Relaxed structures from a DFT study of an O vacancy holding one H in amorphous In-Ga oxide (In:Ga = 1:5)

They can include metastable forms and reference structures, such as a clean host or a free molecule. Learned potentials proposed many of the starting structures, and made any amorphous part.

A periodic cell (Ga60HIn12O107, charge +1), relaxed in r2SCAN:
180
Lattice="12.9709 0 0 0 12.9709 0 0 0 12.9709" pbc="T T T"
O 8.402 0.201 0.04
O 5.847 1.727 0.052
O 5.805 10.959 0.093
O 7.451 8.164 0.168
Ga 6.495 12.822 0.186
Ga 0.244 3.069 0.344
O 12.831 6.229 0.287
Ga 11.893 7.803 0.313
O 12.695 9.458 0.333
O 9.244 10.494 0.293
Ga 3.981 1.273 0.351
O 6.267 5.246 0.373
O 2.377 7.587 0.371
Ga 9.101 1.921 0.516
O 10.192 5.436 0.633
Ga 4.696 6.24 0.556
O 0.112 11.904 0.629
Ga 1.222 0.367 0.824
O 1.663 4.222 0.773
O 2.951 12.834 0.75
O 8.005 3.304 1.008
In 5.928 3.397 1.475
O 11.905 3.659 1.499
Ga 4.997 10.987 1.75
O 0.478 1.69 1.852
O 3.883 2.353 1.882
Ga 11.87 5.509 1.853
O 5.562 12.761 1.88
Ga 0.034 10.513 1.962
O 9.949 1.72 2.139
In 8.899 4.804 2.147
O 4.319 4.961 2.137
O 4.986 7.443 2.057
O 11.307 7.481 2.07
Ga 9.592 10.631 2.099
Ga 2.789 3.821 2.209
In 2.769 8.247 2.318
In 6.992 8.267 2.316
O 3.466 10.223 2.466
Ga 11.78 2.12 2.601
O 8.292 6.691 2.733
O 11.306 10.715 2.732
O 0.88 9.046 2.82
O 6.281 10.185 2.843
O 8.922 9.154 2.89
O 0.368 6.011 3.027
O 8.722 12.023 3.004
O 0.982 11.728 3.128
O 6.276 2.421 3.263
O 10.616 5.311 3.441
O 11.481 0.454 3.545
In 4.905 0.929 3.528
Ga 9.838 7.563 3.515
Ga 4.76 6.3 3.614
Ga 12.764 7.716 3.557
Ga 9.642 0.555 3.651
O 3.011 6.856 3.813
Ga 2.556 11.092 3.85
Ga 7.264 11.272 3.946
O 2.137 3.955 3.96
O 7.823 4.496 3.995
Ga 0.103 12.934 4.226
O 12.106 2.911 4.276
O 3.583 12.503 4.358
Ga 1.583 5.757 4.526
O 6.259 7.444 4.494
O 11.3 8.335 4.477
O 1.326 1.24 4.577
Ga 7.297 2.915 4.676
O 6.378 12.693 4.746
O 8.759 1.722 4.782
In 11.102 10.341 4.798
Ga 11.311 4.436 4.878
Ga 7.551 6.103 4.876
O 5.059 5.152 5.04
O 3.949 2.082 5.07
Ga 0.843 2.955 5.099
O 0.74 7.297 5.201
O 9.105 7.089 5.259
O 7.801 10.272 5.388
Ga 3.849 3.827 5.526
O 2.165 10.32 5.498
O 12.367 11.828 5.57
Ga 2.867 0.689 5.701
O 0.034 4.803 5.663
O 9.632 12.434 5.748
O 2.599 5.202 6.163
O 6.752 2.237 6.334
In 6.645 8.805 6.305
Ga 8.165 0.869 6.355
Ga 5.742 12.159 6.413
O 10.349 4.275 6.488
Ga 1.393 8.301 6.538
O 5.191 10.383 6.483
O 7.745 5.47 6.644
O 10.264 9.894 6.618
O 3.227 8.203 6.738
O 1.596 2.645 6.835
O 12.919 9.451 6.793
O 1.648 12.798 6.756
Ga 9.539 6.087 6.857
Ga 3.473 10.031 6.861
Ga 8.727 10.992 6.938
Ga 0.817 11.153 6.893
Ga 11.11 12.681 6.914
O 4.273 0.07 7.039
O 11.689 1.493 7.032
In 4.207 6.352 6.96
O 11.296 6.803 7.041
Ga 12.84 5.822 7.222
O 7.357 12.441 7.321
O 4.429 3.813 7.377
Ga 11.352 8.609 7.352
Ga 10.472 2.763 7.572
O 5.872 7.384 7.588
O 9.032 1.574 7.855
Ga 5.91 2.852 7.888
In 0.618 1.106 8.024
O 0.906 7.18 8.001
O 7.774 9.746 7.989
O 2.157 10.396 8.114
O 12.531 12.048 8.1
In 2.335 4.095 8.177
O 9.915 11.95 8.334
O 0.136 4.63 8.602
In 7.152 6.078 8.598
O 9.139 6.729 8.633
O 7.142 3.935 8.805
O 3.337 5.866 8.848
Ga 3.97 0.239 8.86
O 5.266 1.583 9.146
O 11.134 8.85 9.193
O 2.324 0.877 9.323
Ga 8.917 0.296 9.367
O 10.344 3.249 9.38
Ga 2.041 6.981 9.468
In 11.533 10.898 9.475
Ga 7.688 10.064 9.749
O 3.985 11.564 9.71
Ga 8.512 3.237 9.827
O 12.912 1.76 9.874
Ga 2.382 10.464 10
Ga 10.12 7.498 10.085
O 2.274 3.618 10.207
O 2.6 8.527 10.235
H 10.322 0.75 10.259
O 7.826 1.596 10.346
Ga 12.672 5.138 10.331
O 8.357 11.692 10.443
O 0.565 10.767 10.521
O 10.978 5.865 10.613
O 6.615 6.489 10.608
O 6.083 9.702 10.606
Ga 11.366 2.243 10.685
O 8.568 8.679 10.676
Ga 1.729 1.878 10.755
Ga 5.98 1.691 10.906
O 1.115 6.194 10.897
O 5.604 3.626 11.063
O 8.548 4.474 11.219
Ga 3.764 3.872 11.284
Ga 4.958 11.113 11.314
O 11.065 11.505 11.434
O 5.74 12.849 11.399
Ga 6.431 8.104 11.537
O 12.271 3.825 11.614
Ga 6.818 4.951 11.622
O 3.465 2.068 11.756
O 3.267 10.37 11.833
Ga 10.336 4.613 11.997
O 10.592 8.056 12.026
Ga 3.232 8.546 11.977
Ga 9.333 11.872 12.013
Ga 12.717 10.891 12.136
O 10.208 2.557 12.15
O 0.821 1.564 12.342
O 3.497 5.371 12.314
O 4.83 7.756 12.352
Ga 9.024 8.795 12.513
Ga 1.64 5.91 12.731

A periodic cell (Ga60HIn12O107, charge +1), relaxed in HSE06:
180
Lattice="12.9709 0 0 0 12.9709 0 0 0 12.9709" pbc="T T T"
O 8.393 0.209 0.035
O 5.837 1.736 0.052
O 5.794 10.983 0.093
O 7.448 8.179 0.161
Ga 6.483 12.836 0.185
Ga 3.973 1.289 0.35
O 12.834 6.234 0.295
Ga 11.876 7.793 0.317
O 12.656 9.457 0.341
O 9.259 10.503 0.299
Ga 0.254 3.067 0.355
O 6.256 5.213 0.35
O 2.391 7.587 0.373
Ga 9.11 1.922 0.518
O 10.193 5.412 0.639
Ga 4.704 6.226 0.556
O 0.131 11.886 0.63
O 2.944 12.851 0.733
Ga 1.216 0.367 0.8
O 1.663 4.226 0.783
O 8.017 3.287 1.061
In 5.936 3.386 1.476
O 11.915 3.647 1.501
O 0.471 1.672 1.843
Ga 5.006 10.992 1.755
O 3.883 2.36 1.88
Ga 11.87 5.495 1.854
O 5.554 12.768 1.883
Ga 0.027 10.507 1.967
O 9.979 1.675 2.117
O 4.334 4.959 2.137
O 5.003 7.432 2.051
O 11.3 7.461 2.071
Ga 9.6 10.625 2.111
Ga 2.801 3.831 2.211
In 8.904 4.808 2.159
In 2.777 8.253 2.311
In 6.998 8.26 2.309
O 3.481 10.219 2.482
Ga 11.79 2.114 2.609
O 8.292 6.687 2.73
O 0.882 9.032 2.793
O 6.297 10.18 2.825
O 11.307 10.716 2.755
O 8.924 9.139 2.864
O 0.36 6 3.032
O 8.727 12.008 3.018
O 0.969 11.706 3.152
O 6.246 2.435 3.278
O 10.62 5.277 3.431
In 4.901 0.93 3.532
Ga 9.843 7.567 3.502
Ga 12.773 7.705 3.542
Ga 9.645 0.547 3.64
O 11.482 0.469 3.581
Ga 4.765 6.301 3.611
O 3.014 6.854 3.784
Ga 2.557 11.094 3.852
Ga 7.263 11.262 3.948
O 2.14 3.959 3.958
O 7.822 4.494 4.003
Ga 0.105 12.932 4.236
O 12.126 2.918 4.277
O 3.568 12.515 4.346
Ga 1.588 5.76 4.522
O 6.273 7.44 4.499
O 11.314 8.335 4.452
O 1.321 1.237 4.593
Ga 7.298 2.91 4.671
O 6.351 12.668 4.733
O 8.74 1.698 4.763
In 11.166 10.319 4.819
Ga 11.324 4.435 4.878
Ga 7.569 6.107 4.873
O 5.044 5.166 5.044
O 3.939 2.083 5.077
Ga 0.857 2.959 5.097
O 9.14 7.062 5.237
O 0.76 7.311 5.18
O 7.784 10.261 5.391
Ga 3.855 3.83 5.532
O 2.168 10.333 5.505
O 12.368 11.834 5.585
Ga 2.866 0.681 5.7
O 0.035 4.822 5.665
O 9.624 12.44 5.775
O 2.602 5.202 6.159
O 6.766 2.244 6.337
In 6.625 8.814 6.316
Ga 8.175 0.867 6.357
Ga 5.74 12.154 6.411
O 10.368 4.276 6.492
Ga 1.388 8.303 6.53
O 5.181 10.38 6.495
O 7.767 5.493 6.646
O 10.266 9.889 6.606
O 3.219 8.206 6.728
O 1.572 2.664 6.846
O 12.918 9.457 6.783
O 1.647 12.807 6.768
Ga 9.554 6.096 6.854
Ga 3.465 10.03 6.863
Ga 8.729 10.989 6.926
Ga 0.823 11.161 6.91
Ga 11.106 12.678 6.928
O 4.269 0.055 7.039
In 4.194 6.36 6.957
O 11.685 1.485 7.052
O 11.301 6.821 7.053
Ga 12.836 5.828 7.226
O 7.354 12.439 7.303
O 4.427 3.812 7.378
Ga 11.355 8.623 7.372
Ga 10.474 2.762 7.574
O 5.874 7.366 7.57
O 9.039 1.571 7.854
Ga 5.91 2.856 7.885
In 0.615 1.113 8.025
O 0.902 7.19 7.993
O 7.768 9.758 7.988
O 2.158 10.394 8.121
O 12.53 12.043 8.109
In 2.335 4.102 8.17
O 9.919 11.944 8.343
O 0.14 4.657 8.614
In 7.166 6.087 8.587
O 9.145 6.742 8.632
O 7.144 3.945 8.797
O 3.316 5.875 8.828
Ga 3.959 0.239 8.855
O 5.261 1.58 9.133
O 11.136 8.87 9.205
O 2.319 0.887 9.32
Ga 8.927 0.297 9.369
O 10.337 3.243 9.379
Ga 2.025 6.981 9.465
In 11.533 10.914 9.49
Ga 7.689 10.073 9.748
O 3.968 11.575 9.722
Ga 8.507 3.235 9.822
O 12.907 1.759 9.873
Ga 2.377 10.458 10.01
Ga 10.116 7.51 10.089
O 2.287 3.616 10.188
O 2.589 8.519 10.238
H 10.316 0.739 10.273
O 7.818 1.597 10.327
Ga 12.663 5.15 10.339
O 8.361 11.696 10.446
O 0.561 10.761 10.536
O 10.968 5.87 10.618
O 6.633 6.494 10.595
O 6.09 9.708 10.613
Ga 1.725 1.888 10.748
Ga 11.375 2.267 10.688
O 8.574 8.697 10.675
Ga 5.978 1.689 10.887
O 1.113 6.192 10.902
O 5.593 3.621 11.042
O 8.536 4.458 11.223
Ga 3.759 3.873 11.282
Ga 4.955 11.12 11.314
O 11.063 11.509 11.44
O 5.728 12.862 11.402
Ga 6.432 8.104 11.532
O 12.265 3.832 11.611
Ga 6.804 4.947 11.597
O 3.447 2.084 11.764
O 3.279 10.35 11.825
Ga 10.323 4.614 11.996
O 10.571 8.042 12.038
Ga 3.243 8.531 11.968
Ga 9.329 11.879 12.017
O 10.203 2.561 12.143
Ga 12.705 10.881 12.144
O 0.814 1.576 12.335
O 3.491 5.361 12.322
O 4.833 7.73 12.335
Ga 9.017 8.813 12.511
Ga 1.639 5.914 12.738

A periodic cell (Ga60HIn12O107, net moment 1 μB), relaxed in r2SCAN:
180
Lattice="12.9709 0 0 0 12.9709 0 0 0 12.9709" pbc="T T T"
O 5.779 1.775 0.042
O 8.25 0.26 0.145
O 7.519 8.241 0.141
O 5.782 10.965 0.095
Ga 6.456 12.835 0.192
O 12.837 6.215 0.315
Ga 11.862 7.767 0.329
O 12.77 9.361 0.335
O 9.253 10.596 0.28
Ga 3.941 1.275 0.364
Ga 0.263 3.059 0.354
O 6.258 5.276 0.362
O 2.418 7.578 0.373
Ga 9.056 1.907 0.497
O 0.109 11.819 0.539
Ga 4.692 6.265 0.553
O 10.205 5.45 0.659
O 2.904 12.83 0.716
Ga 1.162 0.316 0.777
O 1.679 4.217 0.781
O 7.993 3.341 0.989
In 5.925 3.409 1.462
O 11.935 3.664 1.51
Ga 4.979 10.989 1.744
O 0.44 1.639 1.831
O 3.859 2.343 1.909
Ga 11.875 5.503 1.883
Ga 0.027 10.489 1.925
O 5.472 12.78 1.859
O 4.327 4.966 2.136
O 4.999 7.455 2.061
O 11.302 7.484 2.109
Ga 9.585 10.665 2.064
O 9.913 1.804 2.15
Ga 2.8 3.828 2.22
In 8.899 4.807 2.155
In 2.752 8.249 2.324
In 7.014 8.29 2.261
O 3.454 10.219 2.459
Ga 11.76 2.12 2.585
O 8.293 6.709 2.746
O 11.303 10.715 2.698
O 0.878 9.056 2.849
O 6.28 10.193 2.83
O 8.926 9.193 2.9
O 8.726 12.024 3.031
O 0.362 6.032 3.05
O 0.969 11.746 3.065
O 6.271 2.428 3.259
O 11.446 0.443 3.512
In 4.888 0.94 3.519
O 10.617 5.285 3.453
Ga 9.838 7.601 3.523
Ga 9.61 0.596 3.605
Ga 4.771 6.321 3.619
Ga 12.753 7.74 3.596
O 3.009 6.85 3.807
Ga 2.531 11.11 3.816
O 2.129 3.954 3.964
O 7.816 4.505 3.997
Ga 7.264 11.26 3.951
Ga 0.078 12.929 4.183
O 12.1 2.886 4.272
O 3.567 12.505 4.35
Ga 1.579 5.756 4.532
O 6.252 7.451 4.507
O 11.292 8.397 4.504
O 1.306 1.223 4.576
Ga 7.286 2.923 4.675
O 6.362 12.686 4.721
O 8.745 1.718 4.787
In 10.986 10.422 4.762
Ga 11.306 4.408 4.887
Ga 7.556 6.125 4.861
O 5.045 5.156 5.041
O 3.934 2.083 5.064
Ga 0.836 2.94 5.099
O 0.732 7.286 5.229
O 9.113 7.098 5.263
O 7.816 10.269 5.397
Ga 3.84 3.826 5.522
O 2.159 10.326 5.46
O 12.375 11.813 5.537
Ga 2.857 0.686 5.697
O 0.036 4.771 5.665
O 9.652 12.403 5.75
O 2.593 5.197 6.17
O 6.744 2.244 6.333
In 6.662 8.816 6.334
Ga 8.161 0.882 6.365
O 5.196 10.386 6.449
Ga 5.736 12.167 6.395
O 10.336 4.241 6.488
O 7.733 5.476 6.63
Ga 1.399 8.277 6.576
O 10.27 9.905 6.623
O 3.238 8.187 6.694
O 1.6 2.626 6.831
Ga 9.535 6.052 6.849
O 12.938 9.429 6.832
Ga 3.479 10.018 6.802
Ga 0.827 11.136 6.847
O 1.666 12.782 6.764
Ga 11.12 12.669 6.922
O 4.283 0.091 7.033
O 11.698 1.482 7.027
In 4.221 6.341 6.955
O 11.303 6.751 6.972
Ga 8.731 11.009 6.96
Ga 12.847 5.792 7.225
Ga 11.344 8.561 7.253
O 7.349 12.448 7.297
O 4.43 3.805 7.37
Ga 10.478 2.739 7.591
O 5.875 7.39 7.595
O 9.028 1.575 7.86
Ga 5.915 2.855 7.897
In 0.622 1.079 8.028
O 0.927 7.134 8.013
O 7.776 9.797 8.03
O 2.186 10.363 8.071
O 12.55 12.022 8.072
In 2.341 4.077 8.172
O 9.937 11.958 8.348
O 0.128 4.607 8.611
In 7.159 6.083 8.6
O 9.154 6.69 8.625
O 7.153 3.94 8.799
O 3.355 5.843 8.846
Ga 3.984 0.242 8.859
O 11.171 8.735 9.109
O 5.274 1.59 9.157
O 2.337 0.89 9.322
Ga 8.954 0.302 9.428
O 10.352 3.227 9.397
In 11.589 10.774 9.385
Ga 2.063 6.953 9.482
O 4.009 11.554 9.678
Ga 8.519 3.255 9.85
Ga 7.765 10.165 9.8
O 12.893 1.726 9.873
Ga 2.429 10.438 9.959
Ga 10.13 7.484 10.075
O 2.253 3.625 10.202
O 2.665 8.496 10.216
Ga 12.681 5.127 10.342
O 7.828 1.629 10.387
O 0.641 10.709 10.465
O 10.982 5.84 10.621
O 6.602 6.529 10.593
O 8.601 8.701 10.641
O 6.137 9.752 10.612
O 8.444 11.765 10.55
Ga 11.402 2.289 10.746
Ga 1.719 1.877 10.758
Ga 5.977 1.713 10.931
O 1.112 6.199 10.909
O 5.579 3.658 11.039
O 8.52 4.546 11.194
Ga 3.743 3.883 11.285
O 11.055 10.982 11.331
Ga 4.969 11.122 11.308
O 5.677 12.878 11.412
Ga 6.478 8.148 11.531
O 12.319 3.816 11.63
Ga 6.784 4.987 11.605
O 3.411 2.1 11.783
O 3.288 10.36 11.806
Ga 10.287 4.648 12.011
O 10.57 8.001 12.041
Ga 3.268 8.543 11.969
O 10.153 2.652 12.133
Ga 12.738 10.74 12.064
Ga 9.605 12.08 12.093
O 0.785 1.554 12.328
O 3.492 5.392 12.305
O 4.875 7.782 12.358
Ga 9.079 8.938 12.449
H 10.648 0.2 12.551
Ga 1.639 5.914 12.744

A periodic cell (Ga60HIn12O107, net moment 1 μB), relaxed in HSE06:
180
Lattice="12.9709 0 0 0 12.9709 0 0 0 12.9709" pbc="T T T"
O 5.765 1.785 0.04
O 8.234 0.268 0.147
O 7.515 8.253 0.132
O 5.769 10.986 0.096
Ga 6.441 12.849 0.194
O 6.249 5.24 0.338
O 12.841 6.22 0.319
Ga 11.852 7.76 0.329
O 12.741 9.362 0.343
O 9.273 10.597 0.294
Ga 3.93 1.29 0.362
Ga 0.267 3.06 0.358
O 2.43 7.579 0.373
Ga 9.068 1.901 0.501
O 0.124 11.808 0.548
Ga 4.702 6.248 0.552
O 10.204 5.427 0.66
O 2.893 12.847 0.697
Ga 1.155 0.32 0.757
O 1.677 4.221 0.788
O 8.006 3.323 1.038
In 5.935 3.396 1.463
O 11.942 3.654 1.51
O 0.434 1.627 1.823
Ga 4.989 10.992 1.75
O 3.854 2.346 1.909
Ga 11.874 5.489 1.878
Ga 0.022 10.485 1.931
O 5.458 12.786 1.861
O 9.938 1.765 2.14
O 4.341 4.961 2.134
O 5.02 7.441 2.052
O 11.297 7.462 2.103
Ga 9.592 10.658 2.082
Ga 2.81 3.835 2.22
In 8.904 4.809 2.164
In 2.759 8.254 2.315
In 7.022 8.283 2.25
O 3.469 10.213 2.477
Ga 11.769 2.114 2.592
O 8.292 6.703 2.738
O 11.306 10.713 2.721
O 0.882 9.041 2.824
O 6.296 10.186 2.812
O 8.926 9.174 2.876
O 8.731 12.01 3.046
O 0.355 6.018 3.051
O 0.959 11.723 3.094
O 6.239 2.441 3.273
O 10.621 5.251 3.44
O 11.451 0.454 3.545
In 4.877 0.942 3.52
Ga 9.84 7.601 3.508
Ga 9.616 0.583 3.603
Ga 4.779 6.323 3.616
Ga 12.763 7.725 3.577
O 3.014 6.846 3.776
Ga 2.533 11.108 3.822
O 2.131 3.958 3.959
O 7.813 4.501 4.003
Ga 7.261 11.249 3.952
Ga 0.083 12.929 4.194
O 12.119 2.892 4.274
O 3.551 12.516 4.342
Ga 1.586 5.757 4.525
O 6.262 7.443 4.514
O 11.306 8.387 4.475
O 1.303 1.222 4.593
Ga 7.286 2.915 4.669
O 6.328 12.66 4.702
O 8.725 1.695 4.772
In 11.067 10.392 4.783
Ga 11.319 4.407 4.884
Ga 7.571 6.125 4.861
O 5.03 5.169 5.046
O 3.924 2.084 5.072
Ga 0.85 2.945 5.098
O 9.146 7.066 5.237
O 0.752 7.295 5.205
O 7.794 10.257 5.4
Ga 3.848 3.828 5.529
O 2.162 10.336 5.471
O 12.379 11.823 5.555
Ga 2.856 0.679 5.698
O 0.036 4.788 5.665
O 9.646 12.415 5.776
O 2.596 5.195 6.163
O 6.757 2.251 6.337
In 6.639 8.828 6.346
Ga 8.174 0.881 6.373
Ga 5.732 12.164 6.387
O 10.357 4.246 6.492
O 5.185 10.385 6.464
O 7.758 5.497 6.634
Ga 1.393 8.281 6.559
O 10.267 9.894 6.605
O 3.231 8.189 6.684
O 1.576 2.644 6.844
Ga 9.552 6.062 6.845
O 12.935 9.436 6.811
Ga 3.47 10.015 6.809
O 1.663 12.792 6.778
Ga 8.732 11.008 6.945
Ga 0.833 11.143 6.869
Ga 11.116 12.669 6.936
O 4.278 0.077 7.034
O 11.696 1.476 7.049
In 4.207 6.349 6.95
O 11.309 6.772 6.988
Ga 12.844 5.8 7.225
Ga 11.348 8.578 7.282
O 7.344 12.445 7.269
O 4.428 3.804 7.372
Ga 10.481 2.742 7.593
O 5.877 7.372 7.576
O 9.037 1.576 7.861
Ga 5.915 2.858 7.895
In 0.618 1.087 8.032
O 0.921 7.15 8
O 7.772 9.81 8.029
O 2.184 10.361 8.08
O 12.549 12.017 8.082
In 2.34 4.084 8.164
O 9.941 11.949 8.353
O 0.133 4.636 8.619
In 7.175 6.092 8.588
O 9.161 6.707 8.624
O 7.152 3.951 8.792
O 3.332 5.854 8.823
Ga 3.971 0.243 8.855
O 5.267 1.588 9.146
O 11.172 8.762 9.126
O 2.329 0.897 9.323
Ga 8.997 0.311 9.449
O 10.345 3.232 9.394
In 11.588 10.798 9.408
Ga 2.044 6.956 9.475
O 3.992 11.565 9.691
Ga 8.512 3.251 9.842
Ga 7.768 10.175 9.798
O 12.884 1.727 9.872
Ga 2.425 10.432 9.971
Ga 10.128 7.498 10.08
O 2.266 3.622 10.182
O 2.654 8.487 10.218
Ga 12.67 5.137 10.349
O 7.82 1.632 10.372
O 0.643 10.708 10.483
O 10.972 5.847 10.629
O 6.622 6.532 10.579
O 8.607 8.717 10.642
O 6.145 9.76 10.619
O 8.453 11.767 10.551
Ga 11.398 2.3 10.74
Ga 1.711 1.888 10.752
Ga 5.977 1.709 10.912
O 1.11 6.196 10.909
O 5.567 3.652 11.02
O 8.508 4.527 11.197
Ga 3.737 3.883 11.283
O 11.064 11.009 11.341
Ga 4.967 11.128 11.309
O 5.664 12.89 11.416
Ga 6.481 8.147 11.524
O 12.314 3.819 11.624
Ga 6.771 4.981 11.579
O 3.388 2.118 11.793
O 3.302 10.337 11.8
Ga 10.274 4.644 12.007
O 10.557 8.003 12.048
Ga 3.281 8.525 11.959
O 10.152 2.652 12.128
Ga 12.735 10.737 12.076
Ga 9.593 12.084 12.103
O 0.775 1.564 12.321
O 3.487 5.384 12.312
O 4.881 7.754 12.34
Ga 9.075 8.951 12.451
H 10.63 0.216 12.56
Ga 1.639 5.917 12.747

A periodic cell (Ga60HIn12O107, charge -1), relaxed in r2SCAN:
180
Lattice="12.9709 0 0 0 12.9709 0 0 0 12.9709" pbc="T T T"
O 5.768 1.778 0.045
O 8.25 0.266 0.133
O 7.518 8.219 0.134
O 5.782 10.973 0.09
Ga 6.457 12.849 0.192
Ga 3.928 1.291 0.349
Ga 0.214 3.079 0.322
Ga 11.858 7.776 0.328
O 12.754 9.373 0.327
O 9.25 10.557 0.286
O 6.275 5.272 0.362
O 12.874 6.266 0.37
O 2.439 7.575 0.355
Ga 9.104 1.892 0.517
Ga 4.703 6.261 0.533
O 0.152 11.812 0.531
O 10.242 5.41 0.626
O 2.918 12.836 0.737
Ga 1.173 0.33 0.796
O 1.666 4.219 0.794
O 8.008 3.319 0.993
In 5.938 3.406 1.455
O 11.943 3.658 1.564
Ga 4.977 10.994 1.736
O 0.427 1.621 1.859
O 3.845 2.339 1.911
Ga 11.877 5.504 1.876
Ga 0.021 10.495 1.917
O 5.485 12.777 1.863
O 4.996 7.451 2.041
In 8.919 4.809 2.12
O 4.334 4.959 2.132
O 11.283 7.495 2.105
Ga 9.586 10.658 2.067
O 9.894 1.788 2.215
Ga 2.791 3.831 2.216
In 2.747 8.247 2.304
In 7.012 8.283 2.252
O 3.457 10.217 2.461
Ga 11.75 2.104 2.604
O 8.292 6.7 2.74
O 11.302 10.722 2.695
O 0.878 9.058 2.832
O 6.271 10.181 2.816
O 8.914 9.186 2.894
O 8.708 12.021 3.011
O 0.341 6.041 3.075
O 0.979 11.745 3.054
O 6.246 2.431 3.261
O 10.612 5.305 3.45
O 11.457 0.433 3.539
In 4.848 0.946 3.498
Ga 9.843 7.612 3.517
Ga 4.767 6.316 3.603
Ga 12.745 7.759 3.597
Ga 9.622 0.542 3.69
O 3.005 6.85 3.79
Ga 2.529 11.104 3.817
Ga 7.249 11.261 3.932
O 2.134 3.96 3.973
O 7.834 4.494 3.983
Ga 0.099 12.926 4.177
O 12.089 2.883 4.296
O 3.542 12.511 4.363
Ga 1.569 5.773 4.537
O 6.251 7.443 4.49
O 11.29 8.435 4.496
O 1.309 1.228 4.593
Ga 7.281 2.922 4.657
O 6.303 12.671 4.671
O 8.701 1.671 4.84
Ga 7.569 6.125 4.831
In 10.963 10.468 4.779
Ga 11.309 4.425 4.873
O 5.028 5.158 5.034
O 3.931 2.085 5.075
Ga 0.826 2.943 5.109
O 9.118 7.104 5.25
O 0.734 7.316 5.226
O 7.808 10.27 5.38
Ga 3.81 3.835 5.502
O 2.155 10.332 5.466
O 12.437 11.799 5.54
O 9.769 12.3 5.618
Ga 2.847 0.696 5.718
O 0.033 4.785 5.666
O 2.579 5.216 6.166
O 6.697 2.308 6.341
In 6.672 8.822 6.331
Ga 5.706 12.16 6.349
Ga 8.059 0.974 6.449
O 5.188 10.376 6.428
O 10.326 4.255 6.466
O 7.727 5.496 6.614
Ga 1.387 8.286 6.592
O 10.241 9.86 6.626
O 3.229 8.184 6.694
O 1.593 2.635 6.838
Ga 9.533 6.058 6.837
Ga 3.477 10.01 6.797
O 1.671 12.81 6.817
In 4.219 6.341 6.948
O 12.938 9.442 6.88
Ga 8.734 11.018 6.944
Ga 0.835 11.157 6.861
Ga 11.13 12.675 6.894
O 4.283 0.095 7.041
O 11.688 1.493 7.02
O 11.305 6.752 6.964
Ga 12.842 5.791 7.237
O 7.34 12.437 7.201
Ga 11.34 8.559 7.26
O 4.402 3.832 7.362
Ga 10.467 2.765 7.584
O 5.868 7.404 7.589
O 9.046 1.574 7.862
Ga 5.875 2.897 7.921
O 0.923 7.134 8.018
O 7.759 9.831 8.034
In 0.591 1.11 8.068
O 2.197 10.37 8.071
O 12.542 12.04 8.082
In 2.333 4.09 8.174
O 9.926 11.954 8.281
O 0.15 4.596 8.601
In 7.161 6.102 8.591
O 9.155 6.699 8.611
O 7.131 3.97 8.796
O 3.357 5.856 8.843
Ga 3.952 0.265 8.864
O 11.171 8.726 9.119
O 5.241 1.619 9.159
O 2.308 0.917 9.348
O 10.333 3.268 9.373
In 11.578 10.767 9.369
Ga 2.058 6.955 9.488
Ga 9.213 0.347 9.553
O 4 11.579 9.685
Ga 8.512 3.276 9.834
Ga 7.798 10.202 9.807
O 12.825 1.805 9.901
Ga 2.437 10.442 9.959
Ga 10.155 7.446 10.079
O 2.247 3.647 10.207
O 2.68 8.501 10.201
O 7.824 1.654 10.371
Ga 12.704 5.064 10.35
Ga 11.055 1.766 10.537
O 0.651 10.706 10.453
O 11.012 5.823 10.588
O 6.634 6.516 10.594
O 8.594 8.697 10.635
O 6.159 9.774 10.608
O 8.522 11.773 10.561
Ga 1.651 1.917 10.768
Ga 6.01 1.716 10.915
O 1.114 6.205 10.907
O 5.594 3.661 11.05
O 8.569 4.511 11.223
Ga 3.754 3.876 11.283
O 11.081 11.014 11.32
Ga 4.979 11.133 11.302
O 5.689 12.887 11.405
Ga 6.501 8.15 11.505
Ga 6.838 4.973 11.614
O 3.393 2.11 11.778
O 12.371 3.946 11.767
O 3.302 10.356 11.802
Ga 10.436 4.53 11.995
O 10.574 7.992 12.028
Ga 3.286 8.538 11.954
O 10.244 2.562 12.146
Ga 12.755 10.751 12.054
Ga 9.628 12.063 12.149
O 3.497 5.382 12.307
O 4.893 7.772 12.326
O 0.799 1.554 12.357
Ga 9.077 8.912 12.443
Ga 1.634 5.899 12.735
H 10.675 0.07 12.811
